Relaxed structures: I41/amd Mo2N(101) on R-3m RbErO2(10-14)

4 cells of Mo2N(101) on 3 of RbErO2(10-14), with [010] along [3-2-1-1]; the film is strained by +4.2% and −2.3% in the plane and −1.3% along its normal. The learned potential PET-MAD placed the film on the substrate, for up to three pairs of terminations. DFT then relaxed up to 6 Å on each side of the interface, with the rest of the substrate held and the rest of the film rigid, and the same atoms of each slab alone.

The strained slab of I41/amd Mo2N(101) alone (64 Mo and 32 N atoms), relaxed in r2SCAN+rVV10:
96
Lattice="3.4247 7.5799 0 -6.8495 7.5799 0 0 0 26.88" pbc="T T F"
Mo -2.118 5.499 6.542
Mo -5.543 9.289 6.542
Mo -0.406 9.289 6.542
Mo -3.831 13.079 6.542
Mo -2.065 3.175 7.543
Mo -5.49 6.965 7.543
Mo -0.353 6.965 7.543
Mo -3.778 10.755 7.543
N -0.2 2.364 7.563
N -3.625 6.154 7.563
N 1.512 6.154 7.563
N -1.912 9.944 7.563
Mo 0.332 4.396 8.223
Mo -3.093 8.186 8.223
Mo 2.044 8.186 8.223
Mo -1.381 11.976 8.223
N -3.11 3.655 9.206
Mo -2.38 5.605 9.239
N -6.535 7.445 9.206
N -1.398 7.445 9.206
Mo -5.805 9.395 9.238
Mo -0.668 9.395 9.238
N -4.823 11.235 9.206
Mo -4.092 13.185 9.239
Mo -1.329 2.875 10.15
Mo -4.753 6.665 10.15
Mo 0.384 6.665 10.15
Mo -3.041 10.455 10.15
Mo 1.043 4.096 11.045
Mo -2.382 7.886 11.045
Mo 2.756 7.886 11.045
Mo -0.669 11.676 11.045
N -2.285 3.289 11.947
Mo -1.684 5.299 11.95
N -5.71 7.079 11.947
N -0.572 7.079 11.947
Mo -5.109 9.089 11.95
Mo 0.028 9.089 11.95
N -3.997 10.869 11.947
Mo -3.396 12.879 11.95
Mo -0.554 2.534 12.886
N 0.047 4.54 12.883
Mo -3.979 6.324 12.886
Mo 1.159 6.324 12.886
N -3.378 8.33 12.883
N 1.76 8.33 12.883
Mo -2.266 10.114 12.886
N -1.665 12.12 12.883
Mo -3.332 3.779 13.74
Mo -6.756 7.569 13.74
Mo -1.619 7.569 13.74
Mo -5.044 11.359 13.74
Mo -0.824 4.906 14.789
Mo -4.249 8.696 14.789
Mo 0.888 8.696 14.789
Mo -2.536 12.486 14.789
Mo -0.18 2.359 15.648
Mo -3.604 6.149 15.648
Mo 1.533 6.149 15.648
Mo -1.892 9.939 15.648
N 0.93 4.142 15.676
N -2.495 7.932 15.676
N 2.642 7.932 15.676
N -0.782 11.722 15.676
Mo -2.455 3.371 16.615
N -1.842 5.377 16.55
Mo -5.88 7.161 16.615
Mo -0.743 7.161 16.615
N -5.267 9.167 16.55
N -0.129 9.167 16.55
Mo -4.167 10.951 16.615
N -3.554 12.957 16.55
Mo -0.096 4.604 17.514
Mo -3.52 8.394 17.514
Mo 1.617 8.394 17.514
Mo -1.808 12.184 17.514
Mo 0.644 1.997 18.455
Mo -2.781 5.787 18.455
Mo 2.356 5.787 18.455
Mo -1.068 9.577 18.455
Mo -1.887 3.118 19.265
Mo -5.312 6.908 19.265
Mo -0.175 6.908 19.265
Mo -3.599 10.698 19.265
N -1.137 5.063 19.424
N -4.561 8.853 19.424
N 0.576 8.853 19.424
N -2.849 12.643 19.424
Mo 0.603 4.282 20.019
Mo -2.822 8.072 20.019
Mo 2.315 8.072 20.019
Mo -1.109 11.862 20.019
N -0.239 2.383 20.286
N -3.664 6.173 20.286
N 1.473 6.173 20.286
N -1.951 9.963 20.286

The interface (24 Er, 64 Mo, 32 N, 48 O and 24 Rb atoms), relaxed in r2SCAN+rVV10:
192
Lattice="3.4247 7.5799 0 -6.8495 7.5799 0 0 0 48" pbc="T T F"
Rb -1.705 4.24 6.798
Rb 1.72 4.24 6.798
Rb -1.705 11.82 6.798
O -3.428 6.588 7.102
O -0.004 6.588 7.102
O -3.428 14.168 7.102
Er -5.139 7.983 7.373
Er -1.714 7.983 7.373
Er 1.711 7.983 7.373
O -0.002 1.973 7.481
O -3.427 9.553 7.481
O -0.002 9.553 7.481
O -5.138 8.156 9.555
O -1.713 8.156 9.555
O 1.711 8.156 9.555
Er -0.001 2.123 9.763
Rb -3.422 5.798 9.762
Rb 0.003 5.798 9.762
Er -3.426 9.703 9.763
Er -0.001 9.703 9.763
Rb -3.422 13.377 9.762
O -1.714 3.577 10.05
O -5.138 11.157 10.05
O -1.714 11.157 10.05
O 0 2.153 12.11
O -3.425 9.733 12.11
O 0 9.733 12.11
Er -1.712 3.633 12.364
Rb -5.137 7.423 12.364
Rb -1.712 7.423 12.364
Rb 1.712 7.423 12.364
Er -5.137 11.213 12.364
Er -1.712 11.213 12.364
O -3.425 5.113 12.618
O 0 5.113 12.618
O -3.425 12.693 12.618
O -1.712 3.7 14.641
O -5.137 11.28 14.641
O -1.712 11.28 14.641
Rb 0 1.39 14.894
Er -3.425 5.18 14.894
Er 0 5.18 14.894
Rb -3.425 8.97 14.894
Rb 0 8.97 14.894
Er -3.425 12.76 14.894
O -5.137 6.66 15.148
O -1.712 6.66 15.148
O 1.712 6.66 15.148
O -3.425 5.248 17.171
O 0 5.248 17.171
O -3.425 12.828 17.171
Rb -1.712 2.938 17.425
Er -5.137 6.728 17.425
Er -1.712 6.728 17.425
Er 1.712 6.728 17.425
Rb -5.137 10.518 17.425
Rb -1.712 10.518 17.425
O 0 0.628 17.678
O -3.425 8.208 17.678
O 0 8.208 17.678
O -5.137 6.795 19.701
O -1.712 6.795 19.701
O 1.712 6.795 19.701
Er 0 0.695 19.955
Rb -3.425 4.485 19.955
Rb 0 4.485 19.955
Er -3.425 8.275 19.955
Er 0 8.275 19.955
Rb -3.425 12.065 19.955
O -1.712 2.175 20.209
O -5.137 9.755 20.209
O -1.712 9.755 20.209
O -0.018 0.733 22.232
O -3.411 8.342 22.224
O 0.007 8.352 22.169
Er -1.691 9.819 22.446
Er -1.721 2.226 22.497
Rb -5.112 6.043 22.514
Rb -1.714 5.958 22.463
Rb 1.706 6 22.46
Er -5.143 9.777 22.53
O -3.459 11.295 22.751
O 0.03 11.31 22.78
O 0.001 3.62 22.912
Rb -0.06 7.535 24.739
O -1.651 9.894 24.653
O -1.875 2.146 24.832
O -5.082 9.856 24.84
Er -3.282 11.146 24.989
Er -3.366 3.822 25.085
O -1.583 5.229 25.08
Rb -3.316 7.443 25.109
Rb 3.384 7.512 25.055
Er -0.131 3.486 25.24
O -1.827 12.803 25.196
O 1.026 5.021 26.333
N -1.603 3.708 27.242
N -5.131 7.519 27.304
N 0.038 7.62 27.315
Mo 1.354 9.275 27.337
N -3.378 11.354 27.288
Mo -1.95 12.993 27.277
Mo -0.766 5.65 27.353
Mo -4.227 9.423 27.471
Mo -3.331 4.504 28.23
Mo 1.714 4.595 28.171
Mo 0.007 0.761 28.26
Mo -1.611 8.336 28.3
Mo -3.895 7.105 28.929
Mo -2.35 10.899 29.047
Mo -0.6 3.361 29.053
Mo 1 7.131 29.126
Mo -1.399 5.934 29.932
Mo -4.796 9.719 29.852
N -2.344 4.074 30.047
N -5.652 7.82 29.996
Mo 0.397 9.7 29.976
N -4.092 11.697 29.983
Mo -3.026 13.5 29.993
N -0.723 7.923 30.057
N -3.136 6.717 30.949
N 2.078 6.665 30.947
N -1.362 10.463 30.946
Mo -0.562 1.023 31.018
N 0.369 2.887 30.954
Mo -4.07 4.849 31.039
Mo 1.063 4.846 31.004
Mo -2.427 8.667 31.056
Mo -1.371 3.648 31.838
Mo 0.336 7.463 31.832
Mo -3.101 11.278 31.829
Mo -4.89 7.445 31.907
Mo -2.162 6.285 32.841
Mo -5.587 10.075 32.841
Mo -0.449 10.075 32.841
Mo -3.874 13.865 32.841
Mo -1.094 1.252 33.699
N -0.493 3.262 33.697
Mo -4.518 5.042 33.699
Mo 0.619 5.042 33.699
N -3.918 7.052 33.697
N 1.219 7.052 33.697
Mo -2.806 8.832 33.699
N -2.205 10.842 33.697
Mo -2.224 4.017 34.635
N -1.112 5.801 34.633
Mo -5.649 7.807 34.635
Mo -0.511 7.807 34.635
N -4.537 9.591 34.633
N 0.6 9.591 34.633
Mo -3.936 11.597 34.635
N -2.825 13.381 34.633
Mo 0.554 2.772 35.489
Mo -2.871 6.562 35.489
Mo 2.266 6.562 35.489
Mo -1.158 10.352 35.489
Mo -0.383 5.488 36.547
Mo -3.808 9.278 36.547
Mo 1.33 9.278 36.547
Mo -2.095 13.068 36.547
Mo -2.762 4.257 37.337
Mo -6.187 8.047 37.337
Mo -1.05 8.047 37.337
Mo -4.475 11.837 37.337
N -2.138 6.255 37.414
N -5.562 10.045 37.414
N -0.425 10.045 37.414
N -3.85 13.835 37.414
N -1.058 1.219 38.323
N -4.483 5.009 38.323
N 0.654 5.009 38.323
N -2.77 8.799 38.323
Mo -0.406 3.207 38.441
Mo -3.831 6.997 38.441
Mo 1.306 6.997 38.441
Mo -2.119 10.787 38.441
Mo -1.132 5.796 39.242
Mo -4.557 9.586 39.242
Mo 0.581 9.586 39.242
Mo -2.844 13.376 39.242
Mo -0.102 0.806 40.102
Mo -3.527 4.596 40.102
Mo 1.61 4.596 40.102
Mo -1.814 8.386 40.102
Mo -1.158 3.546 40.865
Mo -4.583 7.336 40.865
Mo 0.554 7.336 40.865
Mo -2.87 11.126 40.865
N -0.027 5.307 41.059
N -3.452 9.097 41.059
N 1.685 9.097 41.059
N -1.739 12.887 41.059

The strained slab of I41/amd Mo2N(101) alone (64 Mo and 32 N atoms), relaxed in r2SCAN+rVV10:
96
Lattice="3.4247 7.5799 0 -6.8495 7.5799 0 0 0 26.88" pbc="T T F"
N -1.759 3.858 6.52
N -5.184 7.648 6.52
N -0.046 7.648 6.52
N -3.471 11.438 6.52
Mo -0.739 5.677 6.726
Mo -4.164 9.467 6.726
Mo 0.973 9.467 6.726
Mo -2.452 13.257 6.726
Mo 0.041 0.777 7.541
Mo -3.384 4.567 7.541
Mo 1.754 4.567 7.541
Mo -1.671 8.357 7.541
Mo -0.697 3.377 8.318
Mo -4.122 7.167 8.319
Mo 1.015 7.167 8.318
Mo -2.409 10.957 8.318
Mo -1.427 5.979 9.079
Mo -4.852 9.769 9.079
Mo 0.285 9.769 9.079
Mo -3.139 13.559 9.079
N -2.464 4.164 9.304
N -5.889 7.954 9.304
N -0.751 7.954 9.304
N -4.176 11.744 9.304
N 0.298 2.932 10.203
N -3.127 6.722 10.203
N 2.01 6.722 10.203
N -1.415 10.512 10.203
Mo -0.77 1.131 10.311
Mo -4.195 4.921 10.311
Mo 0.942 4.921 10.311
Mo -2.482 8.711 10.311
Mo -1.464 3.71 11.092
Mo -4.889 7.5 11.092
Mo 0.248 7.5 11.092
Mo -3.176 11.29 11.092
Mo 1.115 2.577 12.118
Mo -2.309 6.367 12.118
Mo 2.828 6.367 12.118
Mo -0.597 10.157 12.118
N -0.641 3.345 12.974
Mo 0.471 5.124 12.976
N -4.065 7.134 12.974
N 1.072 7.134 12.974
Mo -2.954 8.914 12.976
Mo 2.183 8.914 12.976
N -2.353 10.924 12.974
Mo -1.241 12.704 12.976
Mo -2.372 4.099 13.912
N -1.26 5.884 13.91
Mo -5.796 7.889 13.912
Mo -0.659 7.889 13.912
N -4.685 9.674 13.91
N 0.452 9.674 13.91
Mo -4.084 11.679 13.912
N -2.973 13.463 13.91
Mo 0.406 2.854 14.766
Mo -3.018 6.644 14.766
Mo 2.119 6.644 14.766
Mo -1.306 10.434 14.766
Mo -0.531 5.57 15.824
Mo -3.955 9.36 15.824
Mo 1.182 9.36 15.824
Mo -2.243 13.15 15.824
Mo -2.91 4.339 16.614
Mo -6.335 8.129 16.614
Mo -1.198 8.129 16.614
Mo -4.622 11.919 16.614
N 1.139 2.548 16.691
N -2.285 6.338 16.691
N 2.852 6.338 16.691
N -0.573 10.128 16.691
N 0.507 5.091 17.6
N -2.918 8.881 17.6
N 2.219 8.881 17.6
N -1.206 12.671 17.6
Mo -0.554 3.29 17.718
Mo -3.979 7.08 17.718
Mo 1.158 7.08 17.718
Mo -2.266 10.87 17.718
Mo -1.28 5.878 18.519
Mo -4.704 9.668 18.519
Mo 0.433 9.668 18.519
Mo -2.992 13.458 18.519
Mo -0.25 0.888 19.379
Mo -3.674 4.678 19.379
Mo 1.463 4.678 19.379
Mo -1.962 8.468 19.379
Mo -1.306 3.628 20.142
Mo -4.731 7.418 20.142
Mo 0.407 7.418 20.142
Mo -3.018 11.208 20.142
N -0.175 5.389 20.336
N -3.599 9.179 20.336
N 1.538 9.179 20.336
N -1.887 12.969 20.336

The interface (24 Er, 64 Mo, 32 N, 48 O and 24 Rb atoms), relaxed in r2SCAN+rVV10:
192
Lattice="3.4247 7.5799 0 -6.8495 7.5799 0 0 0 48" pbc="T T F"
Rb -1.705 4.24 6.785
Rb 1.72 4.24 6.785
Rb -1.705 11.82 6.785
O -3.428 6.588 7.089
O -0.004 6.588 7.089
O -3.428 14.168 7.089
Er -5.139 7.983 7.36
Er -1.714 7.983 7.36
Er 1.711 7.983 7.36
O -0.002 1.973 7.468
O -3.427 9.553 7.468
O -0.002 9.553 7.468
O -5.138 8.156 9.543
O -1.713 8.156 9.543
O 1.711 8.156 9.543
Rb -3.422 5.798 9.749
Rb 0.003 5.798 9.749
Rb -3.422 13.377 9.749
Er -0.001 2.123 9.751
Er -3.426 9.703 9.751
Er -0.001 9.703 9.751
O -1.714 3.577 10.037
O -5.138 11.157 10.037
O -1.714 11.157 10.037
O 0 2.153 12.098
O -3.425 9.733 12.098
O 0 9.733 12.098
Er -1.712 3.633 12.351
Rb -5.137 7.423 12.351
Rb -1.712 7.423 12.351
Rb 1.712 7.423 12.351
Er -5.137 11.213 12.351
Er -1.712 11.213 12.351
O -3.425 5.113 12.605
O 0 5.113 12.605
O -3.425 12.693 12.605
O -1.712 3.7 14.628
O -5.137 11.28 14.628
O -1.712 11.28 14.628
Rb 0 1.39 14.882
Er -3.425 5.18 14.882
Er 0 5.18 14.882
Rb -3.425 8.97 14.882
Rb 0 8.97 14.882
Er -3.425 12.76 14.882
O -5.137 6.66 15.136
O -1.712 6.66 15.136
O 1.712 6.66 15.136
O -3.425 5.248 17.158
O 0 5.248 17.158
O -3.425 12.828 17.158
Rb -1.712 2.938 17.412
Er -5.137 6.728 17.412
Er -1.712 6.728 17.412
Er 1.712 6.728 17.412
Rb -5.137 10.518 17.412
Rb -1.712 10.518 17.412
O 0 0.628 17.666
O -3.425 8.208 17.666
O 0 8.208 17.666
O -5.137 6.795 19.689
O -1.712 6.795 19.689
O 1.712 6.795 19.689
Er 0 0.695 19.942
Rb -3.425 4.485 19.942
Rb 0 4.485 19.942
Er -3.425 8.275 19.942
Er 0 8.275 19.942
Rb -3.425 12.065 19.942
O -1.712 2.175 20.196
O -5.137 9.755 20.196
O -1.712 9.755 20.196
O -0.031 0.737 22.221
O -3.406 8.342 22.206
O -0.005 8.359 22.172
Er -1.717 9.834 22.438
Er -1.727 2.228 22.468
Rb -1.701 5.983 22.475
Rb 1.689 6.027 22.489
Rb -5.155 6.058 22.536
Er -5.142 9.776 22.508
O -3.464 11.307 22.77
O 0.011 11.349 22.77
O 0.001 3.644 22.863
O -1.663 9.928 24.637
O -1.885 2.196 24.738
Rb -0.137 7.625 24.834
O -5.095 9.79 24.752
Er -3.397 3.801 25.021
Er -3.347 11.132 25.04
Rb -3.321 7.377 25.081
Er -0.115 3.462 25.152
O -1.536 5.171 25.176
Rb 3.353 7.522 25.154
O -1.86 12.802 25.311
O 1.231 4.757 26.364
N -1.298 3.526 27.348
N -2.994 11.062 27.303
N -4.797 7.388 27.366
N 0.387 7.391 27.393
Mo -2.077 12.975 27.429
Mo -0.464 5.441 27.457
Mo 1.288 9.255 27.6
Mo -3.952 9.25 27.654
N -3.88 13.825 28.247
N -2.22 6.254 28.261
N -0.565 10.038 28.304
N -5.723 10.06 28.301
Mo -4.713 11.916 28.278
Mo -3.037 4.3 28.352
Mo -6.494 8.14 28.412
Mo -1.308 8.136 28.401
Mo -0.533 3.28 29.231
Mo -3.915 6.95 29.17
Mo 1.218 6.956 29.195
Mo -2.268 10.829 29.207
Mo -1.226 5.806 30.132
Mo -4.632 9.613 30.134
Mo 0.521 9.581 30.14
Mo -2.964 13.375 30.166
Mo -0.144 0.778 31.029
N 0.473 2.782 31.05
Mo -3.561 4.558 31.03
Mo 1.576 4.565 31.027
Mo -1.861 8.363 31.028
N -1.236 10.358 31.032
N -2.966 6.565 31.059
N 2.151 6.575 31.08
Mo -1.26 3.546 31.997
N -0.163 5.335 31.98
Mo -4.688 7.335 31.995
Mo 0.422 7.343 31.993
N -3.59 9.123 31.976
N 1.552 9.117 31.977
Mo -2.968 11.121 31.986
N -1.875 12.912 31.976
Mo -1.946 6.107 32.839
Mo -5.371 9.897 32.839
Mo -0.234 9.897 32.839
Mo -3.658 13.687 32.839
Mo -1.029 1.19 33.889
Mo -4.454 4.98 33.889
Mo 0.683 4.98 33.889
Mo -2.741 8.77 33.889
Mo -1.673 3.736 34.747
N -1.072 5.747 34.745
Mo -5.098 7.527 34.747
Mo 0.039 7.526 34.747
N -4.497 9.537 34.745
N 0.64 9.537 34.745
Mo -3.386 11.316 34.747
N -2.785 13.327 34.745
N 0.02 0.706 35.681
Mo 0.621 2.712 35.683
N -3.404 4.496 35.681
N 1.733 4.496 35.681
Mo -2.803 6.502 35.683
Mo 2.334 6.502 35.683
N -1.692 8.286 35.681
Mo -1.091 10.291 35.683
Mo -0.095 5.293 36.599
Mo -3.519 9.084 36.599
Mo 1.618 9.084 36.599
Mo -1.807 12.873 36.599
Mo -2.444 4.071 37.458
Mo -5.868 7.861 37.458
Mo -0.731 7.861 37.458
Mo -4.156 11.651 37.458
N -0.761 1.052 38.369
Mo -0.028 3.001 38.368
N -4.185 4.842 38.369
N 0.952 4.842 38.369
Mo -3.453 6.791 38.368
Mo 1.685 6.791 38.368
N -2.473 8.632 38.369
Mo -1.74 10.581 38.368
Mo -0.778 5.593 39.384
Mo -4.203 9.383 39.384
Mo 0.934 9.383 39.384
Mo -2.491 13.172 39.384
N -1.402 3.595 39.944
N -4.826 7.385 39.944
N 0.311 7.385 39.944
N -3.114 11.175 39.944
Mo 0.196 0.625 40.056
Mo -3.229 4.415 40.056
Mo 1.908 4.415 40.056
Mo -1.517 8.205 40.056
Mo 0.094 2.948 41.035
Mo -3.331 6.738 41.035
Mo 1.806 6.738 41.035
Mo -1.619 10.528 41.035

The strained slab of I41/amd Mo2N(101) alone (64 Mo and 32 N atoms), relaxed in r2SCAN+rVV10:
96
Lattice="3.4247 7.5799 0 -6.8495 7.5799 0 0 0 26.88" pbc="T T F"
N -1.486 3.651 6.585
N -4.911 7.441 6.585
N 0.226 7.441 6.585
N -3.199 11.231 6.585
Mo -0.639 5.547 6.833
Mo -4.064 9.337 6.833
Mo 1.073 9.337 6.833
Mo -2.351 13.127 6.833
N 1.033 2.543 7.5
N -2.391 6.333 7.5
N 2.746 6.333 7.5
N -0.679 10.123 7.5
Mo 0.268 0.604 7.618
Mo -3.157 4.394 7.618
Mo 1.98 4.394 7.618
Mo -1.444 8.184 7.618
Mo -0.652 3.282 8.431
Mo -4.077 7.072 8.431
Mo 1.06 7.072 8.431
Mo -2.365 10.862 8.431
Mo -1.334 5.861 9.388
Mo -4.758 9.651 9.388
Mo 0.379 9.651 9.388
Mo -3.046 13.441 9.388
Mo -0.26 0.838 10.278
N 0.35 2.839 10.29
Mo -3.685 4.628 10.278
Mo 1.452 4.628 10.278
N -3.075 6.629 10.29
N 2.062 6.629 10.29
Mo -1.973 8.418 10.278
N -1.363 10.419 10.29
Mo -1.383 3.606 11.236
N -0.297 5.397 11.213
Mo -4.808 7.396 11.236
Mo 0.329 7.396 11.236
N -3.721 9.187 11.213
N 1.416 9.187 11.213
Mo -3.096 11.185 11.236
N -2.009 12.977 11.213
Mo -2.074 6.171 12.092
Mo -5.499 9.961 12.092
Mo -0.362 9.961 12.092
Mo -3.787 13.751 12.092
Mo 0.555 5.044 13.141
Mo -2.87 8.834 13.141
Mo 2.268 8.834 13.141
Mo -1.157 12.624 13.141
Mo -1.802 3.801 14
N -1.201 5.811 13.998
Mo -5.226 7.591 14
Mo -0.089 7.591 14
N -4.626 9.601 13.998
N 0.512 9.601 13.998
Mo -3.514 11.381 14
N -2.913 13.391 13.998
N -0.108 0.771 14.933
Mo 0.493 2.776 14.936
N -3.533 4.561 14.933
N 1.604 4.561 14.933
Mo -2.932 6.566 14.936
Mo 2.205 6.566 14.936
N -1.82 8.351 14.933
Mo -1.219 10.356 14.936
Mo -0.223 5.358 15.851
Mo -3.648 9.148 15.851
Mo 1.489 9.148 15.851
Mo -1.935 12.938 15.851
Mo -2.572 4.136 16.71
Mo -5.997 7.926 16.71
Mo -0.86 7.926 16.71
Mo -4.284 11.716 16.71
N -0.889 1.117 17.622
Mo -0.156 3.066 17.62
N -4.314 4.907 17.622
N 0.824 4.907 17.622
Mo -3.581 6.856 17.62
Mo 1.556 6.856 17.62
N -2.601 8.697 17.622
Mo -1.869 10.645 17.62
Mo -0.907 5.657 18.636
Mo -4.331 9.447 18.636
Mo 0.806 9.447 18.636
Mo -2.619 13.237 18.636
N -1.53 3.66 19.197
N -4.955 7.45 19.197
N 0.182 7.45 19.197
N -3.243 11.24 19.197
Mo 0.067 0.69 19.308
Mo -3.357 4.479 19.308
Mo 1.78 4.479 19.308
Mo -1.645 8.269 19.308
Mo -0.035 3.013 20.287
Mo -3.459 6.803 20.287
Mo 1.678 6.803 20.287
Mo -1.747 10.593 20.287
